Relaxed structures from a DFT study of these cases:
- HfI4 adsorbed on a full inhibitor layer of 3-hexyne (bound by hexyne → C6H9* + ½ H2; 3.4 per nm²) on bare W(110)
- HfI4 adsorbed on a full inhibitor layer of 3-hexyne (bound by hexyne → C6H9* + ½ H2; 3.4 per nm²), less one molecule per cell, on bare W(110)
- the reaction HfI4 → HfI3* + I* at a full inhibitor layer of 3-hexyne (bound by hexyne → C6H9* + ½ H2; 3.4 per nm²), less one molecule per cell, on bare W(110)

They can include metastable forms and reference structures, such as a clean host or a free molecule. Learned potentials proposed many of the starting structures, and made any amorphous part.

A slab (C24H36HfI4W84), relaxed in r2SCAN+rVV10 with the first 42 atoms held:
149
Lattice="12.9382 0 0 -5.9863 11.47 0 0 0 30" pbc="T T F"
W 3.862 0.273 6
W 11.586 0.819 6
W 6.373 1.365 6
W 1.159 1.912 6
W 8.883 2.458 6
W 3.669 3.004 6
W -1.545 3.55 6
W 6.179 4.096 6
W 0.965 4.643 6
W 8.69 5.189 6
W 3.476 5.735 6
W -1.738 6.281 6
W 5.986 6.827 6
W 0.772 7.374 6
W 8.497 7.92 6
W 3.283 8.466 6
W -1.931 9.012 6
W 5.793 9.558 6
W 0.579 10.104 6
W -4.635 10.651 6
W 3.09 11.197 6
W 0 0 8.235
W 7.724 0.546 8.235
W 2.51 1.092 8.235
W 10.235 1.639 8.235
W 5.021 2.185 8.235
W -0.193 2.731 8.235
W 7.531 3.277 8.235
W 2.317 3.823 8.235
W 10.042 4.37 8.235
W 4.828 4.916 8.235
W -0.386 5.462 8.235
W 7.338 6.008 8.235
W 2.124 6.554 8.235
W -3.09 7.101 8.235
W 4.635 7.647 8.235
W -0.579 8.193 8.235
W 7.145 8.739 8.235
W 1.931 9.285 8.235
W -3.283 9.832 8.235
W 4.441 10.378 8.235
W -0.772 10.924 8.235
W 6.383 1.375 10.429
W 3.683 3.028 10.423
W -1.742 6.27 10.436
W 0.571 10.114 10.45
W 3.858 0.283 10.458
W 11.566 0.799 10.496
W 1.161 1.903 10.479
W 8.897 2.467 10.486
W -1.529 3.547 10.479
W 6.189 4.105 10.506
W 0.984 4.643 10.459
W 8.687 5.184 10.505
W 3.47 5.747 10.477
W 5.983 6.831 10.53
W 0.78 7.365 10.481
W 8.494 7.906 10.459
W 3.299 8.477 10.509
W -1.94 9.01 10.451
W 5.801 9.566 10.465
W -4.646 10.626 10.454
W 3.07 11.2 10.469
W 7.721 0.537 12.628
W 2.53 1.098 12.605
W 5.008 2.142 12.63
W 2.32 3.803 12.65
W -0.372 5.435 12.636
W -3.09 7.07 12.6
W -0.644 8.224 12.64
W -3.26 9.866 12.599
W -0.729 10.967 12.612
W 0.063 0.029 12.723
W 10.224 1.68 12.659
W -0.187 2.706 12.653
W 7.52 3.292 12.704
W 4.803 4.916 12.702
W 2.145 6.589 12.74
W 4.628 7.652 12.703
W 7.155 8.718 12.727
W 1.877 9.266 12.712
W 4.473 10.375 12.745
W 10.076 4.377 12.766
W 7.318 5.939 12.805
C 2.765 10.614 14.118
C 9.391 0.417 14.223
C 5.715 3.402 14.166
C 6.168 10.184 14.179
C 0.914 3.95 14.264
C 0.885 5.398 14.325
C 5.428 8.963 14.282
C 6.436 4.611 14.403
C 5.127 2.245 14.844
H 1.204 7.426 14.878
I 8.476 7.503 14.937
I -1.655 9.798 14.94
Hf -1.135 6.64 15.023
C 2.212 9.583 14.956
C 6.772 11.236 14.971
H -0.538 2.642 15.171
C 1.355 6.383 15.224
H 2.916 8.798 15.194
H 12.041 0.49 15.342
H 5.87 1.568 15.259
H 1.106 2.096 15.258
H 3.258 1.353 15.439
C 0.498 2.991 15.365
H 3.231 3.12 15.388
H -4.248 10.419 15.528
C 9.649 0.948 15.628
H 10.479 1.659 15.611
C 3.848 2.257 15.645
H 8.057 2.417 15.591
I 10.237 4.388 15.622
H 4.458 7.519 15.554
C 5.192 8.329 15.651
C 6.608 5.011 15.874
H 6.124 7.822 15.902
H 0.674 10.746 15.93
H 6.295 6.047 15.965
C -5.075 10.963 15.975
H 7.676 5.002 16.099
C 1.352 9.922 16.139
H 3.058 5.481 16.168
H 9.971 0.118 16.26
C 8.441 1.635 16.252
H 1.309 0.426 16.38
H 7.633 0.933 16.438
C 2.258 6.191 16.406
H 0.766 9.07 16.49
H 4.031 2.266 16.726
H 2.712 7.141 16.691
C 0.572 3.458 16.815
H 3.853 9.611 16.813
H 7.51 10.374 16.831
H 4.806 4.29 16.857
C 4.858 9.205 16.854
H 5.555 10.035 16.947
H 6.173 3.181 16.992
C 5.888 4.232 16.962
H 0.051 4.4 16.989
H 1.971 10.23 16.992
H 1.612 3.579 17.121
H 8.713 2.097 17.203
H 1.725 5.828 17.285
H 0.113 2.708 17.464
I -1.164 7.259 17.806
H 4.933 8.601 17.761
H 6.15 4.676 17.926

A slab (C24H36HfI4W84), relaxed in r2SCAN+rVV10 with the first 42 atoms held:
149
Lattice="12.9382 0 0 -5.9863 11.47 0 0 0 30" pbc="T T F"
W 3.862 0.273 6
W 11.586 0.819 6
W 6.373 1.365 6
W 1.159 1.912 6
W 8.883 2.458 6
W 3.669 3.004 6
W -1.545 3.55 6
W 6.179 4.096 6
W 0.965 4.643 6
W 8.69 5.189 6
W 3.476 5.735 6
W -1.738 6.281 6
W 5.986 6.827 6
W 0.772 7.374 6
W 8.497 7.92 6
W 3.283 8.466 6
W -1.931 9.012 6
W 5.793 9.558 6
W 0.579 10.104 6
W -4.635 10.651 6
W 3.09 11.197 6
W 0 0 8.235
W 7.724 0.546 8.235
W 2.51 1.092 8.235
W 10.235 1.639 8.235
W 5.021 2.185 8.235
W -0.193 2.731 8.235
W 7.531 3.277 8.235
W 2.317 3.823 8.235
W 10.042 4.37 8.235
W 4.828 4.916 8.235
W -0.386 5.462 8.235
W 7.338 6.008 8.235
W 2.124 6.554 8.235
W -3.09 7.101 8.235
W 4.635 7.647 8.235
W -0.579 8.193 8.235
W 7.145 8.739 8.235
W 1.931 9.285 8.235
W -3.283 9.832 8.235
W 4.441 10.378 8.235
W -0.772 10.924 8.235
W 6.384 1.376 10.433
W 3.683 3.027 10.424
W -1.744 6.272 10.434
W 3.858 0.284 10.46
W 11.568 0.8 10.498
W 1.161 1.905 10.48
W 8.9 2.465 10.483
W -1.529 3.548 10.48
W 6.188 4.105 10.506
W 0.982 4.642 10.46
W 8.689 5.183 10.502
W 3.468 5.745 10.479
W 5.985 6.831 10.526
W 0.781 7.363 10.483
W 8.495 7.907 10.455
W 3.299 8.477 10.507
W -1.939 9.011 10.452
W 5.8 9.566 10.46
W 0.573 10.115 10.451
W -4.646 10.628 10.453
W 3.07 11.2 10.471
W 7.723 0.533 12.634
W 2.527 1.1 12.604
W 5 2.142 12.641
W -0.379 5.443 12.645
W -3.098 7.076 12.601
W -0.642 8.225 12.639
W -3.261 9.869 12.6
W -0.728 10.969 12.614
W 0.061 0.027 12.727
W 10.223 1.679 12.66
W -0.191 2.713 12.659
W 7.524 3.29 12.693
W 2.318 3.805 12.658
W 4.808 4.912 12.703
W 2.137 6.585 12.728
W 4.626 7.648 12.686
W 7.16 8.725 12.711
W 1.88 9.26 12.714
W 4.474 10.373 12.742
W 10.076 4.384 12.764
W 7.32 5.947 12.809
C 5.735 3.417 14.137
C 2.761 10.605 14.126
C 9.41 0.395 14.224
C 6.17 10.175 14.187
C 0.915 3.979 14.273
C 5.444 8.947 14.252
C 6.507 4.6 14.391
C 0.839 5.423 14.356
C 5.177 2.278 14.864
I 8.44 7.528 14.937
I -1.652 9.81 14.939
Hf -1.237 6.626 15.014
H 1.117 7.434 14.972
C 2.219 9.566 14.963
C 6.778 11.232 14.971
H -0.542 2.607 15.07
H 1.116 2.116 15.247
H 2.93 8.787 15.198
H 12.048 0.486 15.341
H 5.934 1.61 15.267
C 0.474 2.99 15.334
C 1.231 6.387 15.308
H 3.289 3.155 15.449
H 4.278 7.563 15.398
C 9.7 0.912 15.626
H 3.369 1.398 15.63
H 10.503 1.654 15.592
H 8.052 2.291 15.616
I 10.146 4.37 15.614
C 5.142 8.223 15.556
H -4.275 10.357 15.557
C 3.943 2.327 15.732
H 5.958 7.522 15.731
C 6.644 4.797 15.911
H 4.598 5.506 15.853
H 0.686 10.702 15.988
C -5.056 10.991 15.966
H 10.075 0.085 16.234
H 7.4 5.533 16.155
C 1.363 9.869 16.16
H 1.395 0.463 16.266
C 8.487 1.547 16.286
H 7.009 3.854 16.324
H 7.718 0.814 16.509
H 2.626 5.249 16.469
C 2.041 6.164 16.549
H 0.773 9.008 16.483
C 5.32 5.16 16.592
H 2.724 6.998 16.72
H 4.19 2.422 16.797
C 0.441 3.417 16.799
C 4.942 9.04 16.825
H 4.07 9.685 16.764
H -5.415 10.517 16.888
H -0.069 4.365 16.966
H 5.811 9.659 17.037
H 1.994 10.136 17.018
H 4.879 4.309 17.104
H 8.767 2.043 17.218
H 1.458 3.504 17.185
H 5.454 5.952 17.33
H -0.079 2.658 17.388
H 1.412 6.087 17.439
H 4.796 8.364 17.671
I -1.374 7.29 17.794
